Relaxed structures from a DFT study of one F atom on free-standing monolayer h-BN with a four-atom hole (one N and its three neighbours) whose 6 rim atoms are replaced by O

They can include metastable forms, forms that only their symmetry keeps from distorting, and reference structures, such as a clean host or a free molecule. Many lattices were held, and may come from another functional. Learned potentials proposed many of the starting structures, and made any amorphous part.

A sheet (33 B, 1 F, 29 N and 6 O atoms, net moment 1 μB), relaxed in r2SCAN+rVV10:
69
Lattice="14.9898 0 0 -7.4949 12.9816 0 0 0 14" pbc="T T F"
B 3.708 0.67 5.943
N 3.684 2.128 5.944
O -1.205 2.254 5.945
O 1.201 2.253 5.936
B -0.003 2.916 5.943
B 2.434 2.877 5.946
N -2.491 4.327 5.949
N 7.494 4.328 5.95
N 10.002 4.316 5.946
B 11.246 5.044 5.945
B 8.746 5.05 5.946
N -3.749 6.491 5.942
N 8.738 6.505 5.943
B 9.99 7.219 5.942
N -4.994 8.662 5.942
B -3.738 9.368 5.946
O -6.147 10.812 5.939
N -3.724 10.804 5.944
B -4.972 11.522 5.937
O -4.944 12.897 5.933
N 7.494 0.002 5.993
B 6.237 0.722 5.966
B 8.75 0.723 6.005
B 11.298 0.666 6.046
N 11.302 2.13 5.971
N 6.23 2.161 5.956
N 8.756 2.163 5.976
B 4.958 2.863 5.951
B 7.495 2.882 5.96
B 10.03 2.863 5.964
B 12.55 2.877 5.957
N 2.489 4.326 5.959
N 4.986 4.316 5.957
N -0.001 4.356 5.954
B 3.743 5.042 5.967
B -1.252 5.061 5.954
B 1.249 5.061 5.966
B 6.243 5.051 5.959
N -1.249 6.5 5.959
N 1.25 6.499 5.981
N 3.748 6.49 5.994
N 6.25 6.503 5.974
B -2.499 7.212 5.953
B 0.001 7.214 5.976
B 2.5 7.21 6.005
B 5 7.218 6.004
B 7.494 7.256 5.96
N -2.491 8.651 5.957
N 0.004 8.657 5.99
N 2.496 8.651 6.038
N 4.992 8.658 6.039
N 7.495 8.723 5.966
B -1.247 9.376 5.974
B 1.248 9.375 6.03
B 8.766 9.431 5.952
B 6.225 9.453 6.043
N -1.242 10.816 5.978
N 1.245 10.818 6.036
B -2.488 11.534 5.96
B -0.001 11.542 6.003
N -2.505 12.976 5.956
N 2.498 12.976 6.041
B 3.746 9.361 6.091
O 6.139 10.795 6.122
B 2.485 11.546 6.091
O 4.923 12.902 6.124
N 3.717 10.801 6.247
B 5.03 11.559 6.667
F 5.092 11.593 8.067

A sheet (33 B, 1 F, 29 N and 6 O atoms, net moment 1 μB), relaxed in r2SCAN+rVV10:
69
Lattice="14.9898 0 0 -7.4949 12.9816 0 0 0 14" pbc="T T F"
N -2.493 4.334 5.948
N -0.001 4.364 5.928
B -1.253 5.07 5.918
B 1.25 5.068 5.925
N -1.252 6.505 5.885
N 1.252 6.506 5.902
N 11.236 6.497 5.922
B -2.502 7.219 5.889
B -0.002 7.223 5.881
B 2.499 7.222 5.94
B 9.987 7.226 5.948
N -5 8.669 5.921
N -2.495 8.656 5.874
N 0 8.661 5.872
N 2.495 8.657 5.931
B -3.744 9.373 5.897
B -1.248 9.38 5.877
B 1.25 9.379 5.905
N -3.727 10.809 5.911
N -1.243 10.821 5.892
N 1.247 10.821 5.931
B -4.977 11.526 5.945
B -2.488 11.537 5.911
B 0.001 11.544 5.922
N -2.505 12.979 5.94
N 7.495 0.005 5.955
B 3.707 0.673 5.955
B 6.239 0.724 5.959
B 8.752 0.723 5.994
N 3.683 2.131 5.969
N 11.303 2.135 6.025
N 6.23 2.164 5.985
N 8.757 2.165 6.004
O -1.204 2.262 5.971
O 1.2 2.26 5.958
B -0.003 2.924 5.954
B 2.434 2.883 5.961
B 4.958 2.866 5.986
B 7.494 2.885 6.001
B 10.029 2.869 6.005
B 12.55 2.884 5.985
N 2.489 4.33 5.953
N 4.985 4.318 6.006
N 7.494 4.33 6.016
N 10 4.321 5.984
B 3.743 5.045 5.982
B 11.242 5.05 5.951
B 6.242 5.056 6.031
B 8.744 5.053 5.999
N 3.75 6.494 5.986
N 8.734 6.508 5.994
B 8.753 9.436 5.993
O -6.152 10.819 5.964
B 2.494 11.538 6.01
O -4.945 12.901 5.956
N 2.503 12.98 6.03
B 11.282 0.674 6.08
N 6.249 6.503 6.069
B 4.999 7.219 6.077
B 7.492 7.263 6.067
N 7.498 8.725 6.138
B 3.741 9.375 6.05
N 3.73 10.808 6.074
N 4.982 8.658 6.192
B 4.997 11.527 6.227
O 4.936 12.912 6.183
O 6.132 10.843 6.418
B 6.23 9.424 6.72
F 6.263 9.241 8.128

A sheet (33 B, 1 F, 29 N and 6 O atoms, net moment 1 μB), relaxed in r2SCAN+rVV10:
69
Lattice="14.9898 0 0 -7.4949 12.9816 0 0 0 14" pbc="T T F"
O -1.188 2.208 5.965
B 3.727 0.636 6.096
B 11.294 0.634 6.088
B 6.256 0.685 6.112
B 8.765 0.685 6.112
N 3.702 2.093 6.09
N 6.247 2.127 6.1
N 8.772 2.127 6.093
N 11.317 2.094 6.064
O 1.221 2.218 6.063
B 2.457 2.844 6.088
B 4.976 2.829 6.097
B 7.509 2.848 6.094
B 10.041 2.83 6.08
B 0.035 2.893 6.079
B 12.547 2.853 6.063
N -2.477 4.291 6.066
N 0.017 4.321 6.086
N 2.507 4.291 6.106
N 5.003 4.281 6.1
N 7.51 4.293 6.089
N 10.017 4.281 6.078
B -1.235 5.026 6.092
B 1.268 5.028 6.11
B 3.76 5.01 6.111
B 6.259 5.016 6.097
B 8.76 5.016 6.085
B 11.259 5.011 6.08
N -1.235 6.46 6.114
N 1.266 6.463 6.13
N 3.765 6.455 6.123
N 6.267 6.47 6.1
N 8.754 6.47 6.087
N 11.255 6.455 6.093
B -2.485 7.176 6.112
B 0.016 7.18 6.132
B 2.516 7.177 6.135
B 5.014 7.184 6.114
B 7.51 7.222 6.093
B 10.007 7.184 6.093
N -4.978 8.627 6.098
N -2.477 8.614 6.125
N 0.016 8.618 6.146
N 2.509 8.615 6.146
N 5.01 8.628 6.118
N 7.51 8.693 6.092
B -3.721 9.333 6.113
B -1.231 9.338 6.139
B 1.262 9.339 6.149
B 3.753 9.334 6.134
B 6.236 9.399 6.099
B 8.785 9.398 6.092
O -6.129 10.78 6.087
N -3.707 10.769 6.113
N -1.226 10.78 6.138
N 1.258 10.78 6.146
N 3.739 10.77 6.132
O 6.161 10.78 6.087
B -4.951 11.487 6.096
B -2.47 11.498 6.122
B 0.016 11.505 6.138
B 2.502 11.499 6.133
B 4.983 11.489 6.1
O -4.926 12.862 6.087
N -2.487 12.94 6.112
N 0.016 12.949 6.124
N 2.519 12.941 6.115
O 4.958 12.864 6.075
F -1.142 2.342 8.035
